Relaxed structures: Ia-3 Pr2O3(110) on P-43m Cu3TaS4(110)

1 cell of Pr2O3(110) on 2 of Cu3TaS4(110), with [1-11] along [1-11]; the film is strained by −2.9% and −2.9% in the plane and +3.3% along its normal. The learned potential PET-MAD placed the film on the substrate, for up to three pairs of terminations. DFT then relaxed up to 6 Å on each side of the interface, with the rest of the substrate held and the rest of the film rigid, and the same atoms of each slab alone.

The interface (30 Cu, 60 O, 40 Pr, 40 S and 10 Ta atoms), relaxed in r2SCAN+rVV10:
180
Lattice="5.4481 7.7047 0 -5.4481 7.7047 0 0 0 53.76" pbc="T T F"
S -1.277 4.212 7.079
S -1.277 11.917 7.079
Cu -2.478 6 7.53
Cu 2.97 6 7.53
S 1.366 2.035 8.938
Ta -2.707 3.852 8.894
S 1.366 9.74 8.938
Ta -2.707 11.557 8.894
Cu 0.016 3.923 8.992
Cu 0.016 11.628 8.992
S -4.046 5.798 9.08
S 1.402 5.798 9.08
S -1.412 3.804 10.81
S -1.412 11.508 10.81
Cu -2.67 5.724 10.931
Cu 2.778 5.724 10.931
S -1.395 7.703 10.929
S 4.054 7.703 10.929
Cu -2.795 9.622 10.855
Cu 2.653 9.622 10.855
Cu 0 0 12.809
S -4.057 5.819 12.809
S 1.391 5.819 12.809
Ta -2.724 7.705 12.809
Cu 0 7.705 12.809
Ta 2.724 7.705 12.809
S -4.057 9.59 12.809
S 1.391 9.59 12.809
Cu -2.724 5.779 14.735
Cu 2.724 5.779 14.735
S -1.391 7.705 14.694
S 4.057 7.705 14.694
Cu -2.724 9.631 14.735
Cu 2.724 9.631 14.735
S -1.391 3.852 14.776
S -1.391 11.557 14.776
S 1.391 1.967 16.661
Ta -2.724 3.852 16.661
Cu 0 3.852 16.661
Ta 2.724 3.852 16.661
S -4.057 5.738 16.661
S 1.391 5.738 16.661
S 1.391 9.672 16.661
Cu 0 11.557 16.661
S -1.391 3.852 18.547
S -1.391 11.557 18.547
Cu -2.724 5.779 18.587
Cu 2.724 5.779 18.587
S -1.391 7.705 18.628
S 4.057 7.705 18.628
Cu -2.724 9.631 18.587
Cu 2.724 9.631 18.587
Cu 0 0 20.514
S -4.057 5.819 20.514
S 1.391 5.819 20.514
Ta -2.724 7.705 20.514
Cu 0 7.705 20.514
Ta 2.724 7.705 20.514
S -4.057 9.59 20.514
S 1.391 9.59 20.514
S -1.33 3.858 22.439
Cu -2.665 5.753 22.377
S -1.389 7.713 22.396
S 4.072 7.698 22.391
Cu -2.796 9.621 22.444
Cu 2.764 9.629 22.426
S -1.435 11.526 22.441
Cu 2.746 5.771 22.481
Cu 0.065 11.497 24.2
S 1.37 13.452 24.217
Ta -2.683 3.87 24.31
Cu 0.072 3.945 24.332
S 1.35 2.009 24.361
S 1.475 9.671 24.357
Ta -2.652 11.484 24.411
S 1.606 5.78 24.58
Cu -2.989 5.803 26.132
S -1.392 4.106 26.154
S -1.183 11.444 26.152
Cu 3.205 5.688 26.264
O 3.505 6.73 27.752
Pr 1.302 7.658 27.807
O -3.316 6.053 27.945
O -3.163 9.662 27.875
Pr 0.957 3.779 28.04
Pr 1.162 11.594 28.18
O 0.19 9.537 28.263
Pr -4.588 7.97 28.357
O -0.511 2.235 28.515
O 0.103 5.969 28.598
Pr -1.671 9.892 29.654
O 2.592 11.51 29.93
O -0.293 11.99 29.858
Pr -1.835 5.927 30.007
Pr 3.452 5.935 30.042
O 2.105 7.952 29.973
O 2.13 3.907 30.102
O -2.91 7.966 30.174
O 5.118 7.511 30.343
Pr 3.805 9.537 30.458
O -0.295 5.919 31.818
Pr 1.009 11.512 31.848
O -0.577 9.612 31.866
O -0.005 2.217 32.088
Pr -4.299 7.845 32.144
Pr 1.057 7.837 32.116
O -3.194 5.749 32.167
O 2.733 6.085 32.336
Pr 1.174 4.187 32.38
O 2.425 9.775 32.488
Pr -1.624 6.096 33.897
O 5.085 7.649 34.016
O 0.094 11.812 34.028
O -2.923 8.14 34.058
Pr -1.345 2.068 34.176
Pr -1.244 9.78 34.16
O 2.528 3.684 34.278
O -0.374 4.168 34.329
O 0.079 7.703 34.307
Pr 3.857 5.73 34.442
O 2.49 9.763 35.906
O -2.707 5.743 36
Pr -4.249 7.66 35.953
O 2.25 6.039 36.147
Pr 1.118 3.974 36.218
Pr 1.118 11.682 36.22
O -0.016 1.908 36.288
O -0.503 9.912 36.441
Pr 1.039 7.997 36.486
O -0.256 13.594 36.53
Pr 3.827 9.925 37.995
O 2.609 3.784 38.109
O -3.296 7.952 38.133
O -0.29 4.263 38.158
Pr -1.963 5.874 38.28
Pr 3.58 5.883 38.262
O -0.289 7.516 38.381
O 2.6 8.005 38.419
O 2.144 11.544 38.415
Pr -1.589 9.561 38.54
Pr 1.078 3.788 40.035
O -0.267 13.631 40.007
O -0.499 1.89 40.088
Pr -4.329 7.828 40.317
Pr 1.119 7.834 40.317
O -0.022 9.901 40.252
O 2.249 5.76 40.383
O -2.712 6.061 40.542
O -2.947 9.73 40.625
Pr 1.157 11.87 40.597
Pr 3.851 6.077 42.145
O 0.073 4.125 42.239
O -0.369 7.673 42.241
O 2.541 8.128 42.254
Pr -1.248 2.054 42.388
Pr -1.377 9.771 42.412
O 2.535 11.406 42.506
Pr -1.622 5.743 42.633
O -5.322 7.692 42.564
O -0.356 11.857 42.567
Pr 1.185 7.723 44.181
O -2.951 9.789 44.227
O 2.738 5.801 44.258
Pr 1.109 3.99 44.444
O -3.108 6.016 44.499
O -0.089 9.627 44.542
Pr 1.128 11.655 44.558
O -0.551 2.19 44.715
O -0.247 5.929 44.79
Pr -4.397 7.963 44.837
Pr -1.688 10.03 46.247
O -0.448 12.042 46.175
O 2.172 8.076 46.303
O -2.67 3.858 46.424
Pr -1.781 5.928 46.45
Pr 3.426 5.921 46.5
O 2.057 3.919 46.58
O 5.046 7.616 46.58
O -2.613 7.947 46.612
Pr 3.799 9.54 46.737

The strained slab of Ia-3 Pr2O3(110) alone (60 O and 40 Pr atoms), relaxed in r2SCAN+rVV10:
100
Lattice="5.4481 7.7047 0 -5.4481 7.7047 0 0 0 32" pbc="T T F"
O 2.748 5.735 6.622
O -3 9.779 6.554
Pr 1.245 7.511 6.652
O -3.43 6.008 6.752
O 0.198 9.551 6.815
Pr 1.144 3.916 6.891
Pr 1.209 11.63 6.936
O -0.482 2.233 7.119
Pr -4.364 8.055 7.103
O -0.154 5.943 7.254
Pr -1.55 9.874 8.38
O -0.235 11.915 8.649
O 2.148 7.882 8.695
O 2.599 11.447 8.678
Pr 3.521 5.847 8.819
Pr -1.913 5.897 8.758
O -2.865 8.015 8.939
O 2.169 3.808 8.956
O 5.169 7.492 8.981
Pr 3.872 9.507 9.11
O -0.291 5.879 10.551
O -0.517 9.554 10.621
Pr 1.056 11.437 10.619
O -0.012 2.17 10.813
O -3.213 5.72 10.928
Pr -4.31 7.812 10.883
Pr 1.094 7.777 10.877
Pr 1.174 4.14 11.139
O 2.742 6.026 11.098
O 2.477 9.7 11.203
Pr -1.618 6.045 12.642
O 5.092 7.599 12.761
O -2.916 8.09 12.804
O 0.101 11.762 12.774
Pr -1.338 2.018 12.921
Pr -1.238 9.73 12.905
O 2.535 3.634 13.024
O -0.367 4.119 13.074
O 0.086 7.653 13.053
Pr 3.864 5.68 13.188
O -2.7 5.693 14.745
Pr -4.242 7.61 14.698
O 2.496 9.713 14.651
O 2.257 5.989 14.893
O -0.01 1.858 15.034
Pr 1.125 3.924 14.964
Pr 1.125 11.632 14.966
Pr 1.046 7.947 15.232
O -0.496 9.862 15.187
O -0.249 13.544 15.276
Pr 3.833 9.875 16.741
O 2.616 3.734 16.855
O -0.283 4.213 16.903
O -3.289 7.902 16.878
Pr -1.956 5.824 17.026
Pr 3.587 5.833 17.007
O -0.283 7.466 17.127
O 2.607 7.956 17.165
O 2.151 11.494 17.161
Pr -1.583 9.511 17.286
O -0.493 1.84 18.834
Pr 1.085 3.738 18.781
O -0.261 13.581 18.752
O -0.015 9.851 18.998
O 2.255 5.71 19.129
Pr -4.322 7.778 19.063
Pr 1.126 7.784 19.062
O -2.706 6.011 19.288
Pr 1.163 11.82 19.343
O -2.94 9.68 19.371
Pr 3.858 6.027 20.891
O 0.079 4.075 20.985
O -0.363 7.623 20.986
O 2.548 8.078 20.999
Pr -1.242 2.004 21.133
Pr -1.37 9.721 21.158
O -5.316 7.642 21.309
O 2.542 11.356 21.252
O -0.349 11.807 21.313
Pr -1.616 5.693 21.378
Pr 1.191 7.673 22.926
O 2.745 5.751 23.004
O -2.945 9.739 22.972
Pr 1.115 3.94 23.19
O -3.101 5.966 23.245
O -0.082 9.577 23.288
Pr 1.135 11.605 23.303
O -0.545 2.14 23.461
O -0.241 5.879 23.536
Pr -4.39 7.913 23.582
O -0.442 11.992 24.921
O 2.178 8.026 25.049
Pr -1.681 9.98 24.992
O -2.664 3.808 25.17
Pr -1.774 5.878 25.195
Pr 3.432 5.871 25.245
O 2.063 3.869 25.326
O 5.052 7.566 25.326
O -2.606 7.897 25.358
Pr 3.805 9.49 25.483

The interface (30 Cu, 60 O, 40 Pr, 40 S and 10 Ta atoms), relaxed in r2SCAN+rVV10:
180
Lattice="5.4481 7.7047 0 -5.4481 7.7047 0 0 0 53.76" pbc="T T F"
S -1.277 4.212 7.031
S -1.277 11.917 7.031
Cu -2.478 6 7.482
Cu 2.97 6 7.482
Ta -2.707 3.852 8.846
Ta -2.707 11.557 8.846
S 1.366 2.035 8.89
Cu 0.016 3.923 8.945
S 1.366 9.74 8.89
Cu 0.016 11.628 8.945
S -4.046 5.798 9.032
S 1.402 5.798 9.032
S -1.412 3.804 10.762
Cu -2.795 9.622 10.807
Cu 2.653 9.622 10.807
S -1.412 11.508 10.762
Cu -2.67 5.724 10.883
Cu 2.778 5.724 10.883
S -1.395 7.703 10.882
S 4.054 7.703 10.882
Cu 0 0 12.761
S -4.057 5.819 12.761
S 1.391 5.819 12.761
Ta -2.724 7.705 12.761
Cu 0 7.705 12.761
Ta 2.724 7.705 12.761
S -4.057 9.59 12.761
S 1.391 9.59 12.761
S -1.391 7.705 14.647
S 4.057 7.705 14.647
S -1.391 3.852 14.728
Cu -2.724 5.779 14.687
Cu 2.724 5.779 14.687
Cu -2.724 9.631 14.687
Cu 2.724 9.631 14.687
S -1.391 11.557 14.728
S 1.391 1.967 16.614
Ta -2.724 3.852 16.614
Cu 0 3.852 16.614
Ta 2.724 3.852 16.614
S -4.057 5.738 16.614
S 1.391 5.738 16.614
S 1.391 9.672 16.614
Cu 0 11.557 16.614
S -1.391 3.852 18.499
Cu -2.724 5.779 18.54
Cu 2.724 5.779 18.54
Cu -2.724 9.631 18.54
Cu 2.724 9.631 18.54
S -1.391 11.557 18.499
S -1.391 7.705 18.58
S 4.057 7.705 18.58
Cu 0 0 20.466
S -4.057 5.819 20.466
S 1.391 5.819 20.466
Ta -2.724 7.705 20.466
Cu 0 7.705 20.466
Ta 2.724 7.705 20.466
S -4.057 9.59 20.466
S 1.391 9.59 20.466
Cu 2.776 5.76 22.347
S -1.379 7.699 22.343
S 4.063 7.711 22.347
S -1.402 3.831 22.418
Cu -2.699 5.757 22.404
Cu -2.717 9.621 22.375
Cu 2.685 9.63 22.419
S -1.356 11.548 22.362
Cu 0.075 3.853 24.206
Cu 0.091 11.634 24.207
S 1.433 5.768 24.256
S -4.015 9.684 24.286
Ta -2.678 11.552 24.262
Ta -2.623 3.836 24.384
S -3.888 5.774 24.425
S 1.422 9.721 24.384
S -1.318 11.757 26.039
Cu 2.679 5.813 26.097
S -1.179 3.86 26.165
Cu -2.518 5.642 26.405
O 2.616 6.342 27.877
O 1.829 2.68 28.029
O -3.398 6.247 27.984
Pr 1.215 8.338 28.003
Pr 0.817 11.851 27.954
Pr -4.407 8.348 28.061
O -0.409 9.906 28.22
Pr 0.793 4.698 28.369
O -0.349 6.734 28.364
O 2.402 10.397 28.378
O 4.915 8.278 29.694
Pr -1.947 10.396 29.767
O -0.301 12.356 29.868
O -0.801 4.296 30.023
Pr -1.901 6.373 29.996
O -3.145 8.39 30.041
Pr 3.51 6.4 30.092
O 1.904 8.131 30.286
O 2.093 4.553 30.359
Pr 3.473 10.031 30.378
Pr -4.641 8.092 31.849
O -0.482 6.572 31.947
O -3.356 6.06 32.005
O -0.959 10.095 31.973
Pr 0.495 4.468 32.131
Pr 0.415 12.143 32.126
O 2.092 10.533 32.24
O -0.414 2.324 32.301
O 4.549 6.528 32.256
Pr 0.758 8.496 32.367
O 2.134 4.438 33.847
Pr -2.024 6.541 33.894
O -3.566 8.458 33.941
O 2.373 8.162 34.088
O -0.809 4.589 34.23
Pr -1.943 10.225 34.161
Pr 3.505 10.227 34.159
Pr 3.584 6.204 34.428
O -0.322 11.994 34.383
O -0.569 8.312 34.472
Pr 0.796 4.276 35.937
O -0.535 2.233 36.099
O -2.977 6.249 36.074
O 2.014 10.417 36.05
Pr -4.31 8.328 36.221
Pr 1.043 8.318 36.203
O -0.535 14.39 36.323
O 2.023 6.196 36.361
O -2.969 10.362 36.357
Pr 0.764 12.345 36.481
O -0.557 8.275 37.948
Pr -1.903 2.708 37.977
O -0.326 4.606 38.029
O -0.803 12.005 38.193
Pr -1.944 6.374 38.258
Pr 3.504 6.367 38.258
O 2.375 8.442 38.325
O -3.561 8.14 38.484
Pr -1.982 10.036 38.538
O 2.122 12.176 38.566
Pr 0.799 8.106 40.033
O -0.919 2.389 40.164
O 2.098 6.061 40.194
O -0.462 14.257 40.152
Pr 0.42 4.421 40.295
Pr 0.52 12.133 40.312
O -0.904 6.498 40.443
O -3.353 10.518 40.414
O -0.451 10.033 40.465
Pr -4.682 8.471 40.578
Pr 3.426 6.527 42.13
O 2.152 12.165 42.077
O 1.883 8.438 42.159
O -3.093 8.162 42.343
Pr -1.976 10.233 42.383
Pr 3.513 10.214 42.395
O -0.807 12.285 42.418
O -0.303 4.284 42.641
Pr -1.857 6.21 42.63
O 4.885 8.297 42.696
Pr 0.755 11.99 44.167
O 2.456 6.224 44.349
O -0.55 9.953 44.297
Pr 1.071 8.262 44.441
O -3.385 10.41 44.362
Pr -4.434 8.33 44.525
O -3.402 6.205 44.627
O 2.463 10.309 44.594
O -0.597 6.604 44.691
Pr 0.717 4.545 44.892
O 4.759 8.407 46.118
Pr -1.849 10.45 46.23
O -0.309 12.369 46.195
Pr 3.494 6.339 46.437
Pr -2.047 6.363 46.442
O -1.085 4.288 46.511
O -2.838 8.415 46.52
O 1.848 8.178 46.647
O 2.204 4.466 46.697
Pr 3.308 9.97 46.712

The strained slab of Ia-3 Pr2O3(110) alone (60 O and 40 Pr atoms), relaxed in r2SCAN+rVV10:
100
Lattice="5.4481 7.7047 0 -5.4481 7.7047 0 0 0 32" pbc="T T F"
Pr 0.891 11.866 6.643
O 1.877 2.658 6.697
O 2.608 6.308 6.718
O -0.377 9.949 6.747
O -3.515 6.201 6.926
Pr -4.36 8.295 6.948
Pr 1.27 8.281 6.89
Pr 0.933 4.714 7.141
O 2.495 10.422 7.061
O -0.32 6.713 7.151
O 4.944 8.28 8.536
Pr -1.846 10.368 8.451
O -0.23 12.269 8.596
Pr -1.901 6.3 8.739
O -0.711 4.271 8.786
Pr 3.586 6.356 8.837
O -3.067 8.402 8.85
O 2.181 4.485 9.119
O 1.967 8.13 9.09
Pr 3.524 10.046 9.158
Pr -4.591 8.071 10.648
O -0.429 6.542 10.721
O -0.909 10.069 10.716
O -3.313 6.032 10.786
Pr 0.556 4.448 10.896
Pr 0.454 12.114 10.889
O 2.141 10.514 11.015
O -0.837 14.196 11.04
O -0.376 2.31 11.069
Pr 0.799 8.468 11.155
O 2.187 4.412 12.621
Pr -1.97 6.516 12.668
O -3.512 8.433 12.715
O 2.427 8.136 12.862
Pr -1.889 10.199 12.936
Pr 3.559 10.201 12.934
O -0.755 4.563 13.004
Pr 3.638 6.178 13.202
O -0.515 8.287 13.246
O -0.268 11.968 13.157
Pr 0.85 4.25 14.711
O -2.923 6.223 14.848
O 2.068 10.392 14.825
O -0.482 2.208 14.873
Pr -4.256 8.302 14.995
Pr 1.097 8.293 14.977
O 2.077 6.17 15.135
O -2.915 10.337 15.131
O -0.482 14.364 15.097
Pr 0.818 12.32 15.256
O -0.504 8.249 16.722
Pr -1.849 2.683 16.751
O -0.272 4.581 16.804
Pr -1.89 6.348 17.032
Pr 3.558 6.342 17.032
O -0.749 11.979 16.968
O 2.428 8.416 17.099
O -3.507 8.115 17.258
Pr -1.928 10.01 17.312
O 2.176 12.151 17.34
Pr 0.853 8.08 18.807
O -0.866 2.363 18.938
O -0.408 14.231 18.926
O 2.152 6.036 18.968
Pr 0.473 4.396 19.07
Pr 0.574 12.108 19.086
O -0.85 6.473 19.217
O -0.397 10.007 19.239
O -3.299 10.492 19.188
Pr -4.628 8.446 19.352
Pr 3.48 6.501 20.904
O 1.937 8.413 20.933
O 2.206 12.139 20.851
O -3.039 8.136 21.117
Pr -1.922 10.207 21.157
Pr 3.567 10.189 21.169
O -0.753 12.259 21.192
O -0.249 4.259 21.416
Pr -1.803 6.184 21.404
O 4.939 8.272 21.47
Pr 0.809 11.964 22.941
O 2.51 6.198 23.123
O -0.496 9.927 23.071
O -3.331 10.385 23.136
Pr 1.125 8.237 23.216
Pr -4.38 8.305 23.299
O -3.349 6.18 23.401
O 2.517 10.284 23.368
O -0.543 6.578 23.466
Pr 0.771 4.519 23.666
O 4.813 8.382 24.892
Pr -1.795 10.425 25.004
O -0.255 12.344 24.97
Pr -1.993 6.337 25.216
Pr 3.548 6.314 25.211
O -1.031 4.263 25.285
O -2.784 8.389 25.294
O 1.902 8.153 25.421
O 2.258 4.441 25.471
Pr 3.362 9.944 25.486
